Relaxed structures: Im-3m Li(100) on I4/m Nb4N5(001)

4 cells of Li(100) on 1 of Nb4N5(001), with [010] along [100]; the film is strained by −1.2% and −1.2% in the plane and +2.3% along its normal. The learned potential PET-MAD placed the film on the substrate, for up to three pairs of terminations. DFT then relaxed up to 6 Å on each side of the interface, with the rest of the substrate held and the rest of the film rigid, and the same atoms of each slab alone.

The interface (Li28N30Nb24), relaxed in r2SCAN+rVV10:
82
Lattice="6.8657 0 0 0 6.8657 0 0 0 36" pbc="T T F"
N 3.435 3.432 6.564
N 4.706 0.683 6.703
N 0.688 2.154 6.702
N 6.184 4.706 6.701
N 2.157 6.18 6.703
Nb 2.656 1.38 6.892
Nb 5.489 2.652 6.893
Nb 1.38 4.209 6.896
Nb 4.21 5.482 6.897
Nb 4.92 0.678 8.885
N 2.782 1.382 8.857
Nb 0.677 1.942 8.882
N 5.482 2.782 8.857
N 1.383 4.081 8.86
Nb 6.19 4.92 8.879
N 4.085 5.483 8.858
Nb 1.946 6.186 8.882
N 0.002 6.863 8.912
N 4.749 0.644 11.027
Nb 2.713 1.474 11.012
N 0.649 2.121 11.027
Nb 5.387 2.711 11.01
N 3.434 3.43 11.028
Nb 1.478 4.153 11.014
N 6.215 4.747 11.025
Nb 4.15 5.386 11.012
N 2.114 6.22 11.027
N 2.776 1.332 13.129
N 5.533 2.779 13.127
N 1.333 4.088 13.128
N 4.086 5.53 13.127
N 6.865 0.001 13.174
Nb 4.901 0.702 13.196
Nb 0.701 1.965 13.197
Nb 6.162 4.903 13.196
Nb 1.963 6.163 13.196
N 4.782 0.635 15.308
Nb 2.72 1.464 15.309
N 0.633 2.08 15.306
Nb 5.396 2.721 15.305
N 3.428 3.433 15.338
Nb 1.458 4.143 15.305
N 6.228 4.783 15.307
Nb 4.143 5.399 15.3
N 2.08 6.229 15.305
Nb 4.875 0.735 17.348
Nb 0.737 1.992 17.342
Nb 6.124 4.879 17.349
Nb 1.988 6.123 17.341
N 2.787 1.357 17.514
N 5.505 2.789 17.498
Li 3.427 3.432 17.497
N 1.355 4.075 17.52
N 4.071 5.506 17.503
N 0.003 0.001 17.603
Li 5.486 2.755 19.418
Li 4.079 5.497 19.434
Li 2.743 1.367 19.463
Li 1.358 4.105 19.482
Li 0.039 0 19.632
Li 4.73 0.804 21.434
Li 5.952 4.59 21.393
Li 2.405 6.119 21.64
Li 0.653 2.265 21.672
Li 3.379 3.306 22.063
Li 0.002 6.583 22.855
Li 1.702 1.404 24.299
Li 5.135 1.404 24.299
Li 1.702 4.836 24.299
Li 5.135 4.836 24.299
Li 3.418 3.124 26.022
Li 6.85 3.124 26.022
Li 3.418 6.557 26.022
Li 6.85 6.557 26.022
Li 1.703 1.415 27.748
Li 5.135 1.415 27.748
Li 1.703 4.848 27.748
Li 5.135 4.848 27.748
Li 3.419 3.134 29.636
Li 6.851 3.134 29.636
Li 3.419 6.567 29.636
Li 6.851 6.567 29.636

The strained slab of Im-3m Li(100) alone (Li28), relaxed in r2SCAN+rVV10:
28
Lattice="6.8657 0 0 0 6.8657 0 0 0 24" pbc="T T F"
Li 3.378 3.042 6.285
Li 6.811 3.042 6.285
Li 3.378 6.474 6.285
Li 6.811 6.474 6.285
Li 1.662 1.324 8.219
Li 5.095 1.324 8.219
Li 1.662 4.757 8.219
Li 5.095 4.757 8.219
Li 3.378 3.039 10.07
Li 6.811 3.039 10.07
Li 3.378 6.472 10.07
Li 6.811 6.472 10.07
Li 1.662 1.321 12
Li 5.095 1.321 12
Li 1.662 4.754 12
Li 5.095 4.754 12
Li 3.378 3.042 13.723
Li 6.811 3.042 13.723
Li 3.378 6.475 13.723
Li 6.811 6.475 13.723
Li 1.663 1.333 15.449
Li 5.096 1.333 15.449
Li 1.663 4.765 15.449
Li 5.096 4.765 15.449
Li 3.379 3.051 17.336
Li 6.812 3.051 17.336
Li 3.379 6.484 17.336
Li 6.812 6.484 17.336
